Relaxed structures from a DFT study of Ag substituting for Co at the Σ11 (113)[1-10] symmetric tilt grain boundary in fluorite CoSi2

They can include metastable forms and reference structures, such as a clean host or a free molecule. Learned potentials proposed many of the starting structures, and made any amorphous part.

A slab (1 Ag, 59 Co and 120 Si atoms, net moment 0.8 μB), relaxed in r2SCAN with the first 26 atoms held:
180
Lattice="9.3966 6.233 0 -5.638 6.233 0 0 0 36.9" pbc="T T F"
Si 1.898 6.158 16.86
Si 3.777 12.391 16.86
Si -1.894 6.297 16.988
Si 5.623 6.297 16.988
Co -0.006 2.196 17.152
Co 1.874 8.429 17.152
Si -3.769 4.502 17.34
Si 3.748 4.502 17.34
Si -0.004 4.662 17.339
Si 1.875 10.895 17.339
Co -3.834 6.801 18.39
Co 3.683 6.801 18.39
Co 0.057 6.857 18.439
Co 7.574 6.857 18.439
Si -1.757 2.994 18.504
Si 1.75 2.966 18.503
Si 0.123 9.226 18.504
Si 3.63 9.199 18.503
Si -3.775 4.689 19.567
Si 3.742 4.689 19.567
Si 0.009 4.753 19.599
Si 1.889 10.986 19.599
Si -1.894 6.41 19.857
Si 5.624 6.41 19.857
Si 0.006 0.122 19.954
Si 1.886 6.355 19.954
Si -0.045 3.308 6.502
Si 1.834 9.541 6.502
Co 0.043 5.592 6.835
Co 7.561 5.592 6.836
Si 0.107 7.9 7.226
Si 7.625 7.9 7.226
Si 1.733 1.738 7.258
Si 3.612 7.972 7.258
Si -1.783 6.137 7.972
Si 5.735 6.137 7.972
Si -5.604 6.228 7.971
Si 1.913 6.228 7.971
Co -1.922 8.365 8.243
Co 5.595 8.365 8.243
Co -0.019 2.237 8.615
Co 1.861 8.47 8.615
Si -3.781 4.382 8.699
Si 3.736 4.382 8.699
Si 0.026 4.478 8.771
Si 1.906 10.71 8.771
Si -1.976 2.722 9.588
Si 1.931 2.734 9.623
Si -0.097 8.956 9.588
Si 3.809 8.967 9.623
Co -1.923 5.003 9.905
Co 1.917 5.004 9.946
Co 5.594 5.003 9.905
Co 3.797 11.236 9.946
Si -1.897 7.275 10.334
Si 5.621 7.275 10.334
Si -0.006 0.995 10.457
Si 1.873 7.229 10.457
Si -0.017 5.571 11.12
Si 7.501 5.571 11.12
Si -3.75 5.572 11.176
Si 3.768 5.572 11.176
Co 1.9 1.593 11.616
Co -0.039 7.819 11.598
Co 3.779 7.826 11.616
Co 7.478 7.818 11.598
Si -1.896 3.874 11.955
Si 1.89 3.88 11.966
Si 5.622 3.874 11.955
Si 3.769 10.113 11.966
Si -0.014 2.16 12.794
Si -1.883 8.397 12.834
Si 1.866 8.394 12.794
Si 5.634 8.397 12.834
Co -0.008 4.467 13.11
Co 1.871 10.7 13.11
Co -3.758 4.452 13.177
Co 3.759 4.452 13.177
Si -3.767 6.714 13.621
Si 0 6.715 13.613
Si 3.751 6.714 13.621
Si 7.517 6.715 13.613
Si -1.875 5.024 14.346
Si 1.865 5.026 14.338
Si 5.642 5.024 14.346
Si 3.744 11.259 14.338
Co -0.007 1.048 14.875
Co -1.88 7.261 14.885
Co 1.873 7.281 14.874
Co 5.638 7.261 14.884
Si 3.762 3.315 15.136
Si -0.011 3.358 15.059
Si 5.642 9.548 15.136
Si 1.868 9.591 15.059
Si 1.946 1.595 16.057
Si 3.825 7.828 16.057
Si 7.436 7.85 16.076
Si -0.081 7.85 16.075
Co -1.856 3.929 16.399
Co 1.845 3.88 16.38
Co 5.661 3.929 16.399
Co 3.724 10.113 16.38
Co 1.869 4.016 20.517
Co -1.877 4.078 20.498
Co 5.641 4.078 20.5
Co 3.748 10.25 20.519
Si 1.876 1.738 20.764
Si -0.007 7.999 20.757
Si 3.76 7.971 20.76
Si 7.512 7.999 20.758
Si -0.014 3.448 21.741
Si 3.764 3.457 21.741
Si 1.867 9.688 21.748
Si 5.644 9.691 21.744
Co -1.883 7.414 21.931
Co 1.877 7.414 21.945
Co 5.639 7.415 21.932
Co -0.006 1.177 21.952
Si -1.891 5.17 22.52
Si 1.878 5.162 22.511
Si 5.633 5.172 22.52
Si 3.754 11.396 22.515
Si 3.761 6.847 23.204
Si -3.759 6.853 23.216
Si -0.005 6.855 23.211
Si 7.511 6.86 23.229
Co -3.767 4.592 23.723
Co -0.002 4.593 23.694
Co 3.755 4.592 23.716
Co 1.877 10.835 23.711
Si -0.011 2.297 24.018
Si -1.9 8.524 24.03
Si 1.876 8.534 24.01
Si 5.634 8.52 24.032
Si -1.874 4.012 24.879
Si 1.87 4.001 24.883
Si 5.638 4.029 24.892
Si 3.748 10.249 24.892
Co 1.836 1.717 25.243
Co 3.734 7.943 25.218
Co 0.013 7.976 25.219
Co 7.531 7.969 25.254
Si -3.778 5.709 25.709
Si 0.019 5.73 25.659
Si 3.753 5.702 25.712
Si 7.537 5.721 25.695
Si -1.888 7.385 26.385
Si 5.629 7.398 26.431
Si -0.017 1.175 26.528
Si 1.861 7.41 26.486
Co 1.848 5.143 26.907
Co -1.827 5.151 26.881
Co 5.673 5.166 26.916
Co 3.723 11.363 26.957
Si 1.823 2.846 27.247
Si 0.018 9.109 27.217
Si 3.7 9.059 27.17
Si -1.876 2.865 27.253
Si -3.68 4.61 28.023
Si -0.014 4.534 28.092
Si 3.775 4.555 28.051
Si 1.801 10.786 28.172
Co -1.888 8.526 28.309
Co 5.563 8.588 28.357
Co -0.051 2.299 28.623
Co 1.863 8.535 28.557
Si 0.044 0.056 28.944
Si -1.845 6.282 28.919
Si 1.915 6.267 28.888
Si 5.621 6.31 28.936
Co 3.785 10.19 29.235
Si 1.968 1.733 29.616
Si 7.377 8.028 29.585
Si -0.08 8.056 29.555
Si 3.757 7.905 29.676
Co 3.736 5.649 30.013
Co -3.731 5.687 29.973
Si 3.82 3.42 30.374
Ag 1.241 4.173 30.357
Si 5.807 9.738 30.41

A slab (1 Ag, 59 Co and 120 Si atoms, net moment 2 μB), relaxed in r2SCAN with the first 26 atoms held:
180
Lattice="9.3966 6.233 0 -5.638 6.233 0 0 0 36.9" pbc="T T F"
Si 1.898 6.158 16.86
Si 3.777 12.391 16.86
Si -1.894 6.297 16.988
Si 5.623 6.297 16.988
Co -0.006 2.196 17.152
Co 1.874 8.429 17.152
Si -3.769 4.502 17.34
Si 3.748 4.502 17.34
Si -0.004 4.662 17.339
Si 1.875 10.895 17.339
Co -3.834 6.801 18.39
Co 3.683 6.801 18.39
Co 0.057 6.857 18.439
Co 7.574 6.857 18.439
Si -1.757 2.994 18.504
Si 1.75 2.966 18.503
Si 0.123 9.226 18.504
Si 3.63 9.199 18.503
Si -3.775 4.689 19.567
Si 3.742 4.689 19.567
Si 0.009 4.753 19.599
Si 1.889 10.986 19.599
Si -1.894 6.41 19.857
Si 5.624 6.41 19.857
Si 0.006 0.122 19.954
Si 1.886 6.355 19.954
Si -0.046 3.308 6.502
Si 1.834 9.542 6.502
Co 0.043 5.593 6.836
Co 7.56 5.593 6.836
Si 0.107 7.9 7.225
Si 7.625 7.9 7.226
Si 1.733 1.738 7.258
Si 3.613 7.971 7.258
Si -1.783 6.137 7.972
Si 5.734 6.137 7.972
Si -5.604 6.228 7.971
Si 1.913 6.227 7.971
Co -1.922 8.365 8.243
Co 5.595 8.365 8.243
Co -0.018 2.237 8.615
Co 1.861 8.47 8.614
Si -3.781 4.382 8.699
Si 3.737 4.382 8.698
Si 0.026 4.478 8.771
Si 1.905 10.711 8.771
Si -1.976 2.723 9.588
Si 1.93 2.734 9.623
Si -0.096 8.956 9.588
Si 3.809 8.967 9.623
Co -1.923 5.004 9.905
Co 1.918 5.004 9.946
Co 5.595 5.003 9.905
Co 3.797 11.237 9.946
Si -1.896 7.276 10.334
Si 5.621 7.276 10.334
Si -0.006 0.996 10.457
Si 1.873 7.229 10.456
Si -0.016 5.571 11.12
Si 7.501 5.571 11.12
Si -3.75 5.572 11.176
Si 3.768 5.572 11.176
Co 1.9 1.593 11.616
Co -0.039 7.819 11.598
Co 3.779 7.826 11.616
Co 7.478 7.819 11.598
Si -1.896 3.874 11.955
Si 1.89 3.88 11.966
Si 5.622 3.873 11.955
Si 3.769 10.113 11.966
Si -0.014 2.16 12.794
Si -1.883 8.397 12.834
Si 1.866 8.393 12.794
Si 5.634 8.397 12.834
Co -0.008 4.466 13.11
Co 1.871 10.7 13.11
Co -3.758 4.452 13.177
Co 3.759 4.452 13.177
Si -3.767 6.714 13.621
Si 0 6.715 13.613
Si 3.751 6.714 13.621
Si 7.517 6.716 13.613
Si -1.875 5.024 14.346
Si 1.865 5.026 14.338
Si 5.642 5.024 14.346
Si 3.744 11.259 14.338
Co -0.007 1.048 14.874
Co -1.88 7.261 14.885
Co 1.873 7.281 14.874
Co 5.637 7.261 14.885
Si 3.762 3.315 15.136
Si -0.011 3.357 15.059
Si 5.642 9.548 15.136
Si 1.869 9.59 15.059
Si 1.946 1.595 16.057
Si 3.825 7.829 16.057
Si -0.081 7.85 16.075
Si 7.436 7.85 16.075
Co -1.856 3.929 16.399
Co 1.845 3.879 16.38
Co 5.661 3.929 16.399
Co 3.724 10.113 16.38
Co 1.87 4.016 20.518
Co -1.877 4.078 20.497
Co 5.642 4.079 20.498
Co 3.747 10.249 20.518
Si 1.879 1.737 20.759
Si -0.005 8.001 20.76
Si 3.758 7.972 20.76
Si 7.512 7.999 20.756
Si -0.013 3.45 21.742
Si 3.766 3.461 21.747
Si 5.643 9.69 21.739
Si 1.866 9.693 21.754
Co -0.005 1.177 21.948
Co -1.881 7.414 21.93
Co 5.638 7.413 21.929
Co 1.877 7.415 21.951
Si -1.886 5.17 22.519
Si 1.883 5.164 22.512
Si 5.632 5.17 22.522
Si 3.749 11.393 22.514
Si -3.757 6.844 23.2
Si 3.762 6.85 23.198
Si -0.005 6.865 23.224
Si 7.51 6.858 23.216
Co -3.766 4.589 23.715
Co 0.001 4.599 23.697
Co 3.763 4.597 23.728
Co 1.867 10.837 23.724
Si -0.011 2.298 24.012
Si -1.887 8.522 24.03
Si 1.87 8.536 24.013
Si 5.629 8.52 24.028
Si -1.875 4.009 24.875
Si 1.869 4.001 24.881
Si 5.642 4.044 24.929
Si 3.747 10.246 24.888
Co 1.846 1.698 25.217
Co 3.725 7.94 25.221
Co 0.017 7.991 25.244
Co 7.529 7.956 25.236
Si -3.772 5.7 25.702
Si 0.031 5.734 25.657
Si 3.748 5.715 25.703
Si 7.522 5.712 25.71
Si -1.886 7.394 26.409
Si 5.634 7.413 26.412
Si -0.021 1.16 26.502
Si 1.864 7.397 26.493
Co 1.837 5.132 26.927
Co -1.814 5.154 26.877
Co 3.722 11.356 26.947
Co 5.669 5.191 27.019
Si 1.813 2.807 27.177
Si -1.864 2.866 27.227
Si 3.691 9.055 27.174
Si 0.027 9.091 27.257
Si 3.783 4.485 27.907
Si -3.674 4.625 28.008
Si -0.059 4.537 28.139
Si 1.832 10.73 28.15
Co -1.929 8.556 28.332
Co 5.576 8.635 28.305
Co -0.015 2.297 28.583
Co 1.883 8.47 28.6
Si 0.046 0.072 28.941
Si -1.857 6.291 28.911
Si 1.719 6.275 28.918
Si 5.753 6.438 28.934
Co 1.967 4.019 29.22
Co 3.789 10.237 29.237
Si -0.129 8.021 29.57
Si 7.415 8.088 29.599
Si 1.941 1.68 29.712
Si 3.845 7.983 29.693
Co -3.736 5.66 29.977
Si 5.796 9.707 30.431
Ag 3.863 5.566 30.48
Si 3.689 3.052 30.667

A slab (60 Co and 120 Si atoms), relaxed in r2SCAN with the first 26 atoms held:
180
Lattice="9.3966 6.233 0 -5.638 6.233 0 0 0 36.9" pbc="T T F"
Si 1.898 6.158 16.86
Si 3.777 12.391 16.86
Si -1.894 6.297 16.988
Si 5.623 6.297 16.988
Co -0.006 2.196 17.152
Co 1.874 8.429 17.152
Si -3.769 4.502 17.34
Si 3.748 4.502 17.34
Si -0.004 4.662 17.339
Si 1.875 10.895 17.339
Co -3.834 6.801 18.39
Co 3.683 6.801 18.39
Co 0.057 6.857 18.439
Co 7.574 6.857 18.439
Si -1.756 2.993 18.504
Si 1.75 2.966 18.503
Si 0.123 9.227 18.504
Si 3.63 9.199 18.503
Si -3.775 4.689 19.567
Si 3.742 4.689 19.567
Si 0.009 4.753 19.599
Si 1.889 10.986 19.599
Si -1.894 6.41 19.857
Si 5.624 6.41 19.857
Si 0.007 0.122 19.954
Si 1.886 6.355 19.954
Si -0.045 3.307 6.503
Si 1.834 9.541 6.502
Co 0.043 5.592 6.835
Co 7.561 5.593 6.836
Si 0.108 7.9 7.226
Si 7.625 7.901 7.226
Si 1.733 1.737 7.258
Si 3.612 7.972 7.258
Si -1.783 6.137 7.972
Si 5.736 6.138 7.973
Si -5.604 6.229 7.971
Si 1.914 6.227 7.971
Co -1.922 8.365 8.243
Co 5.595 8.365 8.242
Co -0.019 2.238 8.617
Co 1.861 8.47 8.615
Si -3.781 4.382 8.699
Si 3.736 4.382 8.699
Si 0.026 4.479 8.77
Si 1.906 10.71 8.771
Si -1.977 2.723 9.588
Si 1.931 2.734 9.623
Si -0.096 8.956 9.588
Si 3.81 8.967 9.623
Co -1.923 5.003 9.905
Co 1.917 5.003 9.946
Co 5.594 5.003 9.905
Co 3.797 11.236 9.945
Si -1.897 7.275 10.334
Si 5.62 7.275 10.334
Si -0.006 0.995 10.457
Si 1.873 7.229 10.457
Si -0.017 5.571 11.121
Si 7.501 5.571 11.12
Si -3.75 5.572 11.176
Si 3.768 5.572 11.176
Co 1.9 1.593 11.616
Co -0.039 7.819 11.599
Co 3.779 7.826 11.616
Co 7.478 7.818 11.598
Si -1.896 3.874 11.955
Si 1.89 3.88 11.967
Si 5.621 3.874 11.955
Si 3.769 10.113 11.966
Si -0.014 2.16 12.794
Si -1.883 8.397 12.834
Si 1.866 8.393 12.794
Si 5.634 8.397 12.834
Co -0.008 4.467 13.11
Co 1.871 10.7 13.11
Co -3.758 4.452 13.177
Co 3.759 4.453 13.177
Si -3.767 6.714 13.621
Si 0 6.716 13.613
Si 3.75 6.714 13.621
Si 7.517 6.715 13.613
Si -1.876 5.024 14.346
Si 1.865 5.026 14.338
Si 5.642 5.024 14.346
Si 3.744 11.259 14.338
Co -0.007 1.048 14.874
Co -1.88 7.261 14.885
Co 1.872 7.281 14.874
Co 5.637 7.261 14.885
Si 3.762 3.315 15.136
Si -0.011 3.357 15.059
Si 5.642 9.548 15.136
Si 1.868 9.59 15.059
Si 1.945 1.595 16.057
Si 3.825 7.828 16.057
Si -0.081 7.85 16.075
Si 7.436 7.85 16.075
Co -1.856 3.929 16.399
Co 1.845 3.88 16.38
Co 5.661 3.929 16.399
Co 3.724 10.113 16.38
Co 1.869 4.016 20.517
Co -1.877 4.078 20.499
Co 5.641 4.078 20.499
Co 3.748 10.249 20.517
Si 1.879 1.738 20.759
Si -0.006 8 20.758
Si 3.758 7.971 20.759
Si 7.511 8 20.758
Si -0.013 3.454 21.745
Si 3.764 3.46 21.745
Si 1.867 9.687 21.745
Si 5.643 9.693 21.745
Co -0.004 1.18 21.95
Co -1.882 7.415 21.93
Co 1.876 7.413 21.95
Co 5.636 7.415 21.93
Si -1.888 5.171 22.52
Si 1.877 5.164 22.509
Si 5.63 5.171 22.52
Si 3.756 11.397 22.509
Si -3.757 6.849 23.204
Si 3.76 6.849 23.204
Si -0.007 6.862 23.221
Si 7.511 6.862 23.221
Co -3.765 4.594 23.724
Co -0.002 4.602 23.703
Co 3.752 4.594 23.724
Co 1.878 10.835 23.703
Si -0.01 2.302 24.013
Si -1.892 8.522 24.03
Si 1.869 8.535 24.013
Si 5.626 8.522 24.03
Si -1.874 4.028 24.89
Si 1.868 4.01 24.886
Si 5.643 4.028 24.89
Si 3.748 10.243 24.886
Co 1.844 1.706 25.225
Co 3.723 7.939 25.225
Co 0.011 7.976 25.238
Co 7.529 7.976 25.238
Si -3.77 5.706 25.711
Si 0.033 5.729 25.675
Si 3.747 5.706 25.711
Si 7.55 5.729 25.675
Si -1.886 7.408 26.418
Si 5.631 7.408 26.418
Si -0.024 1.167 26.505
Si 1.855 7.4 26.505
Co 1.841 5.126 26.945
Co -1.815 5.177 26.904
Co 5.702 5.177 26.904
Co 3.721 11.359 26.945
Si 1.808 2.824 27.177
Si -1.876 2.875 27.232
Si 0.004 9.108 27.232
Si 3.687 9.057 27.177
Si -3.681 4.614 28.015
Si 3.836 4.613 28.015
Si -0.068 4.551 28.168
Si 1.812 10.783 28.167
Co -1.944 8.599 28.338
Co 5.573 8.599 28.338
Co -0.043 2.298 28.575
Co 1.836 8.531 28.575
Si 0.011 0.06 28.933
Si -1.862 6.331 28.939
Si 1.89 6.293 28.933
Si 5.655 6.331 28.939
Co 1.913 3.968 29.231
Co 3.792 10.201 29.231
Si -0.123 8.046 29.567
Si 7.394 8.046 29.567
Si 1.912 1.696 29.655
Si 3.791 7.929 29.654
Co -3.761 5.688 29.969
Co 3.756 5.688 29.969
Si 3.923 3.504 30.416
Si 5.802 9.737 30.416

A slab (60 Co and 120 Si atoms, net moment 1.2 μB), relaxed in r2SCAN with the first 26 atoms held:
180
Lattice="9.3966 6.233 0 -5.638 6.233 0 0 0 36.9" pbc="T T F"
Si 1.898 6.158 16.86
Si 3.777 12.391 16.86
Si -1.894 6.297 16.988
Si 5.623 6.297 16.988
Co -0.006 2.196 17.152
Co 1.874 8.429 17.152
Si -3.769 4.502 17.34
Si 3.748 4.502 17.34
Si -0.004 4.662 17.339
Si 1.875 10.895 17.339
Co -3.834 6.801 18.39
Co 3.683 6.801 18.39
Co 0.057 6.857 18.439
Co 7.574 6.857 18.439
Si -1.757 2.994 18.504
Si 1.75 2.966 18.503
Si 0.123 9.226 18.504
Si 3.63 9.199 18.503
Si -3.775 4.689 19.567
Si 3.742 4.689 19.567
Si 0.009 4.753 19.599
Si 1.889 10.986 19.599
Si -1.894 6.41 19.857
Si 5.624 6.41 19.857
Si 0.006 0.122 19.954
Si 1.886 6.355 19.954
Si -0.041 3.305 6.503
Si 1.832 9.542 6.5
Co 0.045 5.589 6.835
Co 7.557 5.591 6.837
Si 0.107 7.897 7.225
Si 7.626 7.899 7.226
Si 1.736 1.735 7.26
Si 3.617 7.975 7.256
Si -1.782 6.138 7.972
Si 5.733 6.136 7.973
Si -5.605 6.225 7.97
Si 1.914 6.223 7.97
Co -1.92 8.366 8.245
Co 5.597 8.365 8.242
Co -0.016 2.235 8.614
Co 1.863 8.466 8.608
Si -3.781 4.382 8.698
Si 3.737 4.383 8.699
Si 0.027 4.476 8.771
Si 1.904 10.707 8.772
Si -1.974 2.722 9.588
Si 1.931 2.735 9.624
Si -0.091 8.956 9.588
Si 3.808 8.966 9.623
Co -1.923 5.003 9.904
Co 1.917 5.005 9.948
Co 5.594 5.004 9.907
Co 3.797 11.235 9.946
Si -1.896 7.276 10.335
Si 5.622 7.276 10.334
Si -0.005 0.994 10.456
Si 1.874 7.232 10.455
Si -0.017 5.571 11.12
Si 7.501 5.571 11.12
Si -3.75 5.572 11.175
Si 3.767 5.572 11.176
Co 1.9 1.593 11.616
Co -0.039 7.818 11.599
Co 3.78 7.826 11.617
Co 7.479 7.819 11.598
Si -1.895 3.874 11.955
Si 1.89 3.88 11.967
Si 5.622 3.873 11.956
Si 3.769 10.113 11.966
Si -0.013 2.16 12.794
Si -1.883 8.397 12.834
Si 1.866 8.393 12.793
Si 5.635 8.397 12.834
Co -0.008 4.466 13.11
Co 1.871 10.7 13.11
Co -3.758 4.452 13.176
Co 3.759 4.452 13.177
Si -3.766 6.714 13.621
Si 0 6.715 13.613
Si 3.751 6.714 13.621
Si 7.517 6.715 13.613
Si -1.875 5.024 14.346
Si 1.865 5.026 14.338
Si 5.642 5.024 14.346
Si 3.744 11.259 14.338
Co -0.007 1.048 14.874
Co -1.88 7.261 14.885
Co 1.873 7.281 14.874
Co 5.638 7.261 14.885
Si 3.762 3.315 15.136
Si -0.011 3.357 15.059
Si 5.642 9.548 15.135
Si 1.869 9.59 15.059
Si 1.946 1.595 16.057
Si 3.825 7.828 16.057
Si -0.081 7.85 16.075
Si 7.436 7.85 16.075
Co -1.856 3.929 16.399
Co 1.845 3.88 16.38
Co 5.661 3.929 16.399
Co 3.724 10.113 16.38
Co 1.869 4.016 20.517
Co -1.876 4.078 20.499
Co 5.641 4.078 20.499
Co 3.748 10.249 20.518
Si 1.879 1.738 20.759
Si -0.006 8 20.758
Si 3.758 7.971 20.76
Si 7.512 8 20.757
Si -0.013 3.454 21.746
Si 3.764 3.459 21.744
Si 1.866 9.686 21.745
Si 5.644 9.693 21.745
Co -0.003 1.18 21.95
Co -1.881 7.415 21.93
Co 1.876 7.413 21.95
Co 5.636 7.415 21.93
Si -1.887 5.171 22.521
Si 1.877 5.164 22.509
Si 5.63 5.171 22.52
Si 3.756 11.397 22.509
Si -3.757 6.849 23.204
Si 3.76 6.849 23.203
Si -0.007 6.862 23.221
Si 7.511 6.862 23.22
Co -3.765 4.594 23.725
Co -0.001 4.602 23.704
Co 3.752 4.593 23.724
Co 1.878 10.835 23.704
Si -0.009 2.302 24.013
Si -1.891 8.521 24.03
Si 1.869 8.535 24.013
Si 5.626 8.521 24.029
Si -1.874 4.028 24.891
Si 1.869 4.01 24.887
Si 5.643 4.027 24.889
Si 3.748 10.243 24.887
Co 1.844 1.705 25.225
Co 3.722 7.938 25.224
Co 0.012 7.976 25.239
Co 7.529 7.977 25.238
Si -3.77 5.706 25.712
Si 0.032 5.728 25.676
Si 3.747 5.705 25.711
Si 7.551 5.729 25.674
Si -1.886 7.408 26.419
Si 5.632 7.408 26.417
Si -0.024 1.167 26.505
Si 1.855 7.4 26.505
Co 1.842 5.126 26.947
Co -1.815 5.178 26.906
Co 5.702 5.177 26.902
Co 3.721 11.359 26.946
Si 1.808 2.824 27.176
Si -1.876 2.875 27.232
Si 0.003 9.109 27.232
Si 3.687 9.058 27.175
Si -3.681 4.612 28.012
Si 3.837 4.614 28.012
Si -0.067 4.551 28.167
Si 1.811 10.785 28.167
Co -1.944 8.6 28.339
Co 5.573 8.599 28.336
Co -0.043 2.299 28.575
Co 1.837 8.533 28.575
Si 0.01 0.061 28.932
Si -1.862 6.332 28.939
Si 1.889 6.294 28.934
Si 5.655 6.331 28.937
Co 1.913 3.968 29.231
Co 3.791 10.201 29.228
Si 1.91 1.694 29.649
Si -0.123 8.048 29.571
Si 7.392 8.045 29.568
Si 3.791 7.929 29.651
Co -3.762 5.687 29.964
Co 3.755 5.69 29.964
Si 3.923 3.508 30.415
Si 5.802 9.736 30.415

A slab (1 Ag, 59 Co and 120 Si atoms), relaxed in r2SCAN with the first 26 atoms held:
180
Lattice="9.3966 6.233 0 -5.638 6.233 0 0 0 36.9" pbc="T T F"
Si 1.898 6.158 16.86
Si 3.777 12.391 16.86
Si -1.894 6.297 16.988
Si 5.623 6.297 16.988
Co -0.006 2.196 17.152
Co 1.874 8.429 17.152
Si -3.769 4.502 17.34
Si 3.748 4.502 17.34
Si -0.004 4.662 17.339
Si 1.875 10.895 17.339
Co -3.834 6.801 18.39
Co 3.683 6.801 18.39
Co 0.057 6.857 18.439
Co 7.574 6.857 18.439
Si -1.757 2.994 18.504
Si 1.75 2.966 18.503
Si 0.123 9.226 18.504
Si 3.63 9.199 18.503
Si -3.775 4.689 19.567
Si 3.742 4.689 19.567
Si 0.009 4.753 19.599
Si 1.889 10.986 19.599
Si -1.894 6.41 19.857
Si 5.624 6.41 19.857
Si 0.006 0.122 19.954
Si 1.886 6.355 19.954
Si 1.809 9.287 6.327
Si 0.032 3.319 6.487
Ag 7.533 5.559 6.487
Co 0.064 5.583 6.837
Si 0.079 7.864 7.225
Si 3.64 7.954 7.244
Si 7.667 8.037 7.181
Si 1.765 1.763 7.257
Si 5.455 6.11 7.998
Si -1.767 6.157 7.965
Si 1.899 6.192 7.998
Si -5.511 6.315 7.969
Co 5.627 8.342 8.219
Co -1.911 8.378 8.279
Co -0.009 2.276 8.635
Co 1.883 8.433 8.559
Si -3.776 4.353 8.695
Si 3.736 4.388 8.687
Si 0.034 4.495 8.779
Si 1.86 10.61 8.832
Si -1.969 2.712 9.598
Si 1.935 2.738 9.643
Si -0.067 8.946 9.597
Si 3.811 8.96 9.606
Co -1.933 4.998 9.892
Co 5.612 5.005 9.931
Co 3.77 11.25 9.869
Co 1.922 5.008 9.965
Si -1.894 7.272 10.345
Si 5.629 7.275 10.335
Si 1.872 7.25 10.446
Si -0.002 1.006 10.456
Si -0.019 5.57 11.122
Si 7.511 5.577 11.127
Si -3.771 5.567 11.154
Si 3.774 5.574 11.187
Co 1.899 1.581 11.626
Co -0.037 7.81 11.608
Co 3.784 7.837 11.607
Co 7.481 7.817 11.602
Si 3.764 10.126 11.935
Si -1.897 3.877 11.952
Si 1.892 3.871 11.977
Si 5.621 3.864 11.962
Si -0.013 2.158 12.798
Si -1.883 8.396 12.837
Si 1.871 8.394 12.793
Si 5.635 8.396 12.833
Co -0.009 4.463 13.113
Co 1.877 10.703 13.111
Co -3.766 4.454 13.161
Co 3.759 4.453 13.183
Si -3.767 6.712 13.628
Si 0.001 6.712 13.616
Si 3.752 6.72 13.613
Si 7.517 6.717 13.619
Si -1.88 5.023 14.343
Si 1.865 5.029 14.338
Si 5.645 5.026 14.347
Si 3.745 11.259 14.336
Co -0.007 1.047 14.877
Co -1.879 7.259 14.888
Co 1.874 7.281 14.875
Co 5.637 7.264 14.886
Si 3.763 3.312 15.139
Si -0.014 3.356 15.061
Si 1.87 9.59 15.058
Si 5.64 9.552 15.129
Si 1.946 1.595 16.06
Si -0.081 7.85 16.076
Si 3.825 7.829 16.056
Si 7.435 7.85 16.077
Co -1.857 3.929 16.397
Co 1.845 3.881 16.38
Co 5.662 3.929 16.399
Co 3.725 10.113 16.38
Co 1.869 4.016 20.517
Co -1.876 4.078 20.499
Co 5.641 4.079 20.499
Co 3.748 10.249 20.518
Si 1.878 1.738 20.76
Si -0.006 8 20.758
Si 3.758 7.971 20.759
Si 7.512 7.999 20.758
Si -0.013 3.453 21.745
Si 3.764 3.459 21.744
Si 1.866 9.686 21.745
Si 5.643 9.692 21.745
Co -1.882 7.415 21.93
Co 1.876 7.413 21.95
Co 5.636 7.415 21.93
Co -0.004 1.18 21.95
Si -1.888 5.171 22.521
Si 1.877 5.163 22.51
Si 5.63 5.171 22.52
Si 3.756 11.396 22.509
Si -3.757 6.849 23.203
Si 3.76 6.849 23.203
Si -0.007 6.861 23.221
Si 7.511 6.861 23.221
Co -3.765 4.593 23.724
Co -0.002 4.601 23.704
Co 3.753 4.593 23.724
Co 1.878 10.834 23.704
Si -0.01 2.302 24.013
Si -1.891 8.521 24.03
Si 1.869 8.535 24.013
Si 5.626 8.521 24.03
Si -1.875 4.028 24.89
Si 1.869 4.009 24.887
Si 5.643 4.028 24.89
Si 3.748 10.242 24.887
Co 1.844 1.705 25.225
Co 3.723 7.938 25.225
Co 0.012 7.976 25.238
Co 7.529 7.976 25.238
Si -3.77 5.705 25.711
Si 0.033 5.728 25.675
Si 3.747 5.705 25.711
Si 7.55 5.728 25.675
Si -1.886 7.408 26.418
Si 5.631 7.408 26.418
Si -0.024 1.166 26.505
Si 1.855 7.4 26.504
Co 1.842 5.125 26.945
Co -1.815 5.177 26.905
Co 5.702 5.177 26.905
Co 3.722 11.358 26.945
Si 1.807 2.823 27.177
Si -1.876 2.875 27.232
Si 0.004 9.108 27.232
Si 3.687 9.056 27.176
Si -3.681 4.614 28.016
Si 3.836 4.614 28.015
Si -0.068 4.549 28.166
Si 1.812 10.782 28.166
Co -1.944 8.6 28.337
Co 5.573 8.6 28.337
Co -0.043 2.296 28.575
Co 1.836 8.529 28.575
Si 0.014 0.06 28.932
Si -1.862 6.332 28.939
Si 1.893 6.293 28.932
Si 5.655 6.332 28.939
Co 1.912 3.969 29.23
Co 3.791 10.202 29.231
Si -0.124 8.046 29.567
Si 7.393 8.046 29.568
Si 1.912 1.697 29.657
Si 3.792 7.93 29.657
Co -3.76 5.688 29.97
Co 3.758 5.688 29.97
Si 3.921 3.503 30.417
Si 5.8 9.736 30.417
